Relaxed structures from a DFT study of interstitial H near the interface of SiO2 on the polar faces of GaN

They can include metastable forms and reference structures, such as a clean host or a free molecule. Learned potentials proposed many of the starting structures, and made any amorphous part.

A periodic cell (Ga158H13N150O146Si66, charge -1), relaxed in HSE06:
533
Lattice="11.0371 11.4701 0 -11.9201 11.4701 0 0.483 -0.349 25.1699" pbc="T T T"
N 2.264 8.792 0.33
N -3.017 7.224 0.513
N -9.168 8.86 0.452
N 4.664 11.165 0.534
N -3.462 18.697 0.526
N -6.881 11.128 0.626
N -2.095 4.201 0.705
N 3.228 5.746 0.722
N 0.108 6.496 0.717
N -6.065 8.022 0.706
N 5.384 8.062 0.707
N -2.546 15.678 0.716
N 2.782 17.205 0.728
N -0.324 17.974 0.733
N 7.734 10.373 0.846
N 1.385 12.007 0.792
N -5.679 16.377 0.759
N 5.801 16.353 0.755
N -1.2 21.052 0.841
N -1.159 1.208 0.92
N 1.013 3.487 0.861
N -0.722 9.595 0.862
N -3.748 10.366 0.865
N -10.021 11.947 0.86
N -1.625 12.685 0.911
N -4.733 13.416 0.914
N 6.77 13.42 0.903
N 0.557 14.973 0.858
N -7.811 14.207 0.982
N 3.652 14.153 0.991
Ga 1.878 7.082 1.234
Ga -7.401 9.36 1.232
Ga 3.986 9.455 1.236
Ga -3.468 5.446 1.262
Ga -1.207 7.774 1.261
Ga -4.273 8.56 1.335
Ga 7.172 8.577 1.331
Ga -10.442 10.104 1.325
Ga 1.141 10.134 1.347
Ga -3.914 16.928 1.276
Ga 1.443 18.54 1.274
Ga -1.67 19.228 1.266
Ga -2.497 2.453 1.443
Ga 2.767 4.019 1.444
Ga -0.356 4.762 1.362
Ga 4.992 6.25 1.377
Ga -5.154 11.599 1.397
Ga 6.325 11.605 1.376
Ga 3.243 12.266 1.378
Ga -8.195 12.37 1.369
Ga -2.953 13.923 1.445
Ga 2.327 15.451 1.44
Ga -0.803 16.234 1.374
Ga 4.556 17.677 1.378
Ga 0.57 1.722 1.506
Ga -1.996 10.902 1.498
Ga 9.459 10.907 1.5
Ga 0.104 13.205 1.496
Ga 5.417 14.647 1.522
Ga -6.045 14.682 1.536
H 2.806 10.521 1.948
N 1.9 7.069 3.237
N -7.388 9.33 3.231
N -0.332 4.741 3.323
N -3.422 5.507 3.256
N -6.494 6.267 3.319
N 4.994 6.26 3.323
N -1.237 7.786 3.253
N -4.292 8.547 3.288
N 7.205 8.545 3.288
N 4.148 9.285 3.302
N -10.454 10.084 3.288
N 0.982 10.073 3.341
N 6.31 11.603 3.345
N -8.242 12.374 3.346
N -0.775 16.208 3.331
N -3.86 16.978 3.267
N 1.458 18.53 3.257
N -1.662 19.259 3.255
N 0.585 1.693 3.426
N -2.526 2.453 3.396
N 2.767 3.995 3.378
N -2.071 10.861 3.426
N 9.419 10.86 3.425
N -5.172 11.602 3.356
N 3.239 12.391 3.382
N 0.137 13.161 3.423
N -2.972 13.922 3.399
N -6.053 14.671 3.449
N 5.426 14.674 3.441
N 2.323 15.463 3.377
Ga 3.216 5.797 3.941
Ga 0.127 6.545 3.895
Ga -2.973 7.269 3.936
Ga -6.065 8.059 3.925
Ga -9.13 8.827 3.934
Ga 2.363 8.843 3.928
Ga 2.773 17.25 3.948
Ga -0.319 18.005 3.907
Ga -3.407 18.743 3.939
Ga -1.178 21.024 3.948
Ga -1.191 1.184 4.023
Ga 0.999 3.493 3.996
Ga -2.103 4.256 3.96
Ga -5.163 5.004 3.975
Ga 5.439 8.043 3.954
Ga -0.752 9.55 3.962
Ga -3.844 10.327 3.971
Ga 7.632 10.327 3.968
Ga -6.936 11.091 3.965
Ga 4.538 11.075 3.964
Ga -10.01 11.861 3.968
Ga 1.469 11.85 3.97
Ga -1.632 12.651 4.025
Ga -4.73 13.382 4.013
Ga 6.744 13.379 4.005
Ga -7.839 14.167 4.006
Ga 3.642 14.164 4.011
Ga 0.558 14.952 3.997
Ga -2.546 15.723 3.967
Ga -5.605 16.477 3.983
N 0.997 3.471 5.929
N -2.107 4.253 5.914
N -5.174 5.009 5.927
N 3.23 5.772 5.895
N 0.128 6.53 5.876
N -2.976 7.281 5.903
N 5.442 8.043 5.929
N -6.054 8.056 5.899
N -9.128 8.835 5.897
N 2.352 8.833 5.906
N -0.744 9.56 5.92
N -3.847 10.328 5.93
N 7.637 10.328 5.929
N -6.935 11.095 5.931
N 4.55 11.096 5.94
N -10.026 11.858 5.923
N 1.45 11.86 5.932
N 6.734 13.392 5.946
N 0.555 14.94 5.932
N -2.549 15.722 5.92
N -5.613 16.475 5.934
N 2.786 17.241 5.897
N -0.313 17.999 5.883
N -3.409 18.752 5.906
N -1.171 21.033 5.903
N -1.636 12.64 5.976
N 9.846 12.641 5.972
N -4.747 13.39 5.951
N -7.844 14.171 5.958
N 3.637 14.177 5.967
Ga -0.331 4.742 6.524
Ga 1.907 7.047 6.501
Ga -1.21 7.793 6.536
Ga -2.068 10.825 6.547
Ga 9.414 10.826 6.54
Ga 3.21 12.369 6.548
Ga -2.981 13.928 6.536
Ga 8.497 13.93 6.53
Ga -0.772 16.208 6.528
Ga 1.465 18.514 6.503
Ga -1.647 19.266 6.536
Ga 0.594 1.681 6.561
Ga 2.75 4.005 6.55
Ga -3.427 5.515 6.587
Ga 4.985 6.271 6.577
Ga -4.291 8.551 6.566
Ga 7.196 8.551 6.576
Ga -7.367 9.315 6.571
Ga 4.117 9.312 6.567
Ga 1.013 10.084 6.565
Ga -5.165 11.603 6.566
Ga 6.315 11.604 6.564
Ga -8.27 12.371 6.553
Ga 0.153 13.148 6.564
Ga -6.061 14.692 6.554
Ga 5.418 14.693 6.552
Ga 2.308 15.472 6.554
Ga -3.866 16.986 6.591
Ga 4.543 17.746 6.566
Ga 0.574 21.558 6.571
N 1.927 7.044 8.434
N 1.486 18.518 8.433
N 0.607 1.67 8.52
N 2.717 4.012 8.494
N -0.339 4.717 8.471
N 4.988 6.269 8.542
N -1.218 7.796 8.494
N -4.282 8.557 8.534
N 7.203 8.558 8.543
N -7.352 9.316 8.549
N -2.048 10.813 8.499
N 9.436 10.812 8.493
N -5.157 11.609 8.524
N 6.326 11.61 8.525
N -8.278 12.373 8.506
N 3.201 12.373 8.507
N 0.163 13.141 8.525
N -3 13.926 8.466
N 8.48 13.926 8.461
N -6.076 14.699 8.504
N 5.404 14.701 8.503
N 2.275 15.484 8.498
N -0.781 16.188 8.475
N 4.547 17.743 8.533
N -1.656 19.27 8.493
N 0.574 21.564 8.549
N -3.448 5.51 8.554
N 4.129 9.314 8.553
N 1.014 10.092 8.55
N -3.888 16.981 8.559
Ga 0.158 6.521 8.996
Ga -1.653 12.645 9.009
Ga 9.827 12.645 9.005
Ga -0.283 17.991 8.997
Ga -2.107 4.223 9.12
Ga 2.332 8.796 9.131
Ga -6.933 11.134 9.117
Ga 4.547 11.133 9.113
Ga -4.756 13.418 9.124
Ga 6.724 13.42 9.123
Ga -7.871 14.201 9.055
Ga 3.608 14.199 9.052
Ga -2.549 15.692 9.125
Ga 1.89 20.267 9.136
Ga 0.975 3.463 9.176
Ga 3.213 5.773 9.174
Ga -2.969 7.283 9.193
Ga -6.017 8.025 9.198
Ga 5.463 8.024 9.199
Ga -0.732 9.544 9.198
Ga -3.806 10.341 9.162
Ga 7.675 10.343 9.162
Ga -10.014 11.867 9.219
Ga 1.466 11.865 9.215
Ga 0.534 14.932 9.178
Ga -5.656 16.455 9.239
Ga 5.823 16.456 9.234
Ga 2.773 17.244 9.171
Ga -3.407 18.754 9.197
Ga -1.172 21.016 9.2
N 0.22 6.52 10.864
N -1.687 12.655 10.887
N 9.792 12.655 10.883
N -7.934 14.23 10.94
N 3.545 14.23 10.938
N -0.222 17.991 10.864
N -2.124 4.207 11.059
N 3.225 5.765 11.099
N 2.372 8.8 11.082
N -3.739 10.369 11.111
N 7.742 10.37 11.11
N -6.946 11.151 11.1
N 4.534 11.151 11.1
N -4.797 13.426 11.074
N 6.683 13.428 11.072
N -2.565 15.676 11.065
N 2.784 17.238 11.096
N 1.931 20.273 11.086
N 0.895 3.431 11.2
N -2.972 7.27 11.174
N -5.995 8.052 11.22
N 5.484 8.05 11.223
N -0.689 9.486 11.241
N 0.454 14.902 11.203
N 5.773 16.427 11.25
N -3.41 18.741 11.176
N -1.129 20.958 11.243
N -9.992 11.877 11.279
N 1.487 11.876 11.28
N -5.705 16.426 11.254
Ga -7.351 9.341 11.456
Ga 4.127 9.34 11.451
Ga -0.378 4.843 11.596
Ga -0.819 16.313 11.598
Ga 0.435 1.576 11.685
Ga -1.132 7.598 11.656
Ga -1.94 10.907 11.667
Ga 9.539 10.91 11.665
Ga -5.123 11.63 11.689
Ga 6.356 11.631 11.686
Ga -8.175 12.518 11.72
Ga 3.304 12.517 11.719
Ga -0.004 13.046 11.681
Ga -2.999 13.884 11.654
Ga 8.48 13.886 11.651
Ga -6.202 14.589 11.714
Ga 5.276 14.589 11.711
Ga -1.573 19.069 11.659
Ga 2.713 3.999 11.78
Ga -3.46 5.448 11.763
Ga 1.892 7.001 11.774
Ga 2.274 15.469 11.777
Ga -3.902 16.92 11.765
Ga 1.451 18.471 11.774
Ga -4.21 8.621 11.877
Ga 7.269 8.623 11.876
Ga 1.095 10.032 11.91
Ga 0.653 21.505 11.915
Ga 4.91 6.269 11.956
Ga 4.47 17.739 11.951
O -0.853 6.035 13.053
O -1.293 17.507 13.054
O -0.972 11.79 13.175
O 10.518 11.803 13.17
O -7.043 13.525 13.199
O 4.431 13.523 13.197
H 2.719 3.926 13.31
H 1.672 6.937 13.288
H 2.283 15.402 13.306
H 1.23 18.412 13.287
O -5.283 11.313 13.43
O 6.209 11.327 13.43
O -2.977 13.462 13.417
O 8.513 13.472 13.415
O -3.292 5.294 13.553
O -3.736 16.777 13.555
O -4.086 8.951 13.669
O 7.399 8.957 13.666
O -10.007 9.765 13.662
O 1.478 9.756 13.654
O 4.778 6.381 13.784
O 4.341 17.856 13.778
Si -1.876 5.573 14.239
Si -2.101 12.396 14.238
Si 9.387 12.404 14.236
Si -2.318 17.045 14.24
Si -4.415 10.367 14.388
Si 7.074 10.374 14.385
O -2.993 11.129 14.735
O 8.5 11.132 14.727
Si -6.971 13.888 14.803
Si 4.502 13.887 14.801
O 3.137 8.056 14.939
Si -9.106 9.485 14.95
Si 2.374 9.479 14.946
O -5.871 15.096 14.887
O 5.606 15.092 14.882
O 2.703 19.537 14.925
O -1.337 4.254 14.975
O -7.942 10.626 14.975
O 3.546 10.612 14.963
O -1.787 15.717 14.967
Si 3.919 6.657 15.123
Si 3.476 18.132 15.112
O 2.811 5.466 15.319
O -1.874 6.821 15.271
O -8.423 14.369 15.321
O 3.055 14.379 15.323
O 2.362 16.945 15.294
O -2.306 18.287 15.279
O -0.895 1.68 15.454
O -1.342 13.145 15.452
O 0.973 3.494 15.697
O -5.382 10.243 15.697
O 6.109 10.25 15.694
O -6.507 12.66 15.731
O 4.96 12.657 15.73
O 0.528 14.963 15.674
Si -0.593 3.199 15.938
Si 2.487 4.007 15.93
Si -1.037 14.666 15.928
Si 2.037 15.489 15.913
O -4.122 5.824 16.029
Si -6.746 11.073 15.977
Si 4.735 11.066 15.97
O -4.554 17.292 16.037
Si -5.148 15.768 16.174
Si 6.325 15.768 16.168
O 1.507 9.569 16.291
O 1.073 21.029 16.303
Si -2.974 6.926 16.437
Si -3.407 18.395 16.443
O -6.709 6.755 16.529
O 4.78 6.754 16.537
O -3.309 8.499 16.668
O 8.181 8.5 16.669
O -4.022 14.75 16.71
O 7.454 14.755 16.707
O -1.004 9.851 16.843
O -1.433 21.322 16.859
O -6.296 15.893 17.313
O 5.175 15.894 17.305
O -1.141 3.328 17.474
O 2.637 4.089 17.513
Si -2.476 9.633 17.489
Si 0.467 9.576 17.497
Si 9.011 9.632 17.495
O -7.232 10.797 17.492
O 4.247 10.778 17.482
O -1.577 14.8 17.467
O 2.167 15.597 17.494
Si 0.038 21.048 17.512
O -3.389 10.953 17.684
O 8.102 10.955 17.683
Si 5.265 5.913 17.858
O -2.377 6.442 17.858
Si 4.817 17.385 17.85
O -2.812 17.916 17.866
Si -2.67 3.187 18.05
Si -3.103 14.655 18.049
O 0.505 8.147 18.279
O 0.077 19.624 18.305
O -10.586 10.783 18.53
O 0.874 10.782 18.515
O -4.888 6.41 18.679
O 6.597 6.407 18.689
O -3.351 13.271 18.823
O 8.113 13.273 18.821
Si 2.74 4.845 18.917
O 4.057 5.796 18.918
Si 2.294 16.322 18.911
O 3.612 17.272 18.913
O -2.108 9.191 19.007
O 9.37 9.187 19.013
Si -7.045 11.28 19.025
Si 4.432 11.26 19.016
Si -3.917 11.771 18.996
Si 7.559 11.768 18.993
O -3.13 4.346 19.094
Si -3.355 5.953 19.058
O 5.973 11.713 19.149
O -3.563 15.814 19.094
Si -3.788 17.421 19.064
O 1.444 5.777 19.176
O -5.505 11.733 19.16
O 1.007 17.256 19.205
O -7.933 12.614 19.274
O 3.544 12.597 19.251
Si 0.973 7.276 19.569
Si 0.543 18.755 19.595
O 2.448 15.096 19.925
O 2.888 3.636 19.957
O -7.46 10.036 20.004
O 4.016 10.018 19.994
Si 0.745 11.311 20.048
Si -10.73 11.312 20.062
O 2.259 8.017 20.196
O 1.828 19.496 20.23
O 1.653 1.375 20.292
O -3.333 11.066 20.337
O 8.15 11.071 20.335
O 1.216 12.842 20.274
Si 2.693 13.544 20.266
Si -8.792 13.551 20.29
O -2.892 6.617 20.443
Si -2.048 10.096 20.357
Si 9.428 10.094 20.361
O -0.792 11.098 20.476
O 10.691 11.089 20.483
O -3.318 18.077 20.452
O -0.266 7.112 20.62
O -0.693 18.598 20.65
Si 2.857 9.335 20.921
Si -8.612 9.353 20.937
O -9.809 10.431 21.044
O 1.665 10.421 21.017
Si -1.718 7.352 21.287
Si -2.156 18.823 21.301
O -1.997 8.939 21.465
O -2.445 20.409 21.471
O 3.558 13.661 21.617
O -7.943 13.65 21.656
O 4.924 11.517 22.335
O 3.211 8.875 22.437
O -6.571 11.511 22.363
O -8.232 8.906 22.454
O -1.846 6.753 22.808
Si 4.39 12.949 22.791
Si -7.074 12.959 22.813
O -2.271 18.222 22.821
O 1.042 7.673 23.449
O -5.758 8.966 23.436
O 5.747 8.968 23.389
O 4.903 4.442 23.522
O -0.423 4.614 23.544
O 4.494 15.978 23.498
O 0.697 19.127 23.532
O -1.667 2.242 23.62
O -3.116 4.407 23.647
O 2.329 5.084 23.572
O -5.853 13.719 23.564
O -2.15 13.723 23.634
O 5.595 13.722 23.562
O -0.861 16.081 23.563
O 1.896 16.526 23.57
O 1.135 1.183 23.748
O -4.504 6.578 23.669
O 6.978 6.579 23.689
O 0.649 12.668 23.662
O -3.556 15.908 23.655
O 4.318 6.894 23.785
O 8.346 8.641 23.838
O -3.16 8.65 23.835
Si 2.24 8.695 23.753
O 1.665 10.225 23.829
Ga -5.872 10.707 23.805
O -1.571 10.665 23.845
Ga 5.654 10.715 23.767
O -4.13 11.227 23.838
O 7.409 11.226 23.758
O 3.83 18.397 23.831
Si 1.875 20.168 23.79
Ga 0.755 5.929 23.921
Si -2.951 7.066 23.946
O -9.775 10.211 23.879
O 9.955 10.645 23.858
O 3.225 12.547 23.899
Ga 0.333 17.376 23.946
O -8.212 12.539 23.959
Ga -5.32 15.494 23.978
Ga 6.16 15.468 23.973
Si -3.389 18.525 23.956
Ga -0.61 0.898 24.116
Si -1.68 3.779 24.052
Si 3.787 5.394 24.097
Si -5.741 7.565 24.11
Si 5.739 7.589 24.108
Ga -1.072 12.38 24.104
Si -2.131 15.258 24.064
Si 3.343 16.861 24.103
Si 8.477 10.172 24.248
Si 1.845 11.779 24.221
Si -3.027 10.176 24.27
Si -9.584 11.76 24.272
H 1.508 3.085 25.009
H -0.279 9.364 25.016
H 7.223 13.034 25.049
H 1.051 14.566 25.007
H -0.78 20.827 24.997
H -4.278 13.033 25.06
H 4.194 13.792 25.145
H -7.257 13.877 25.138
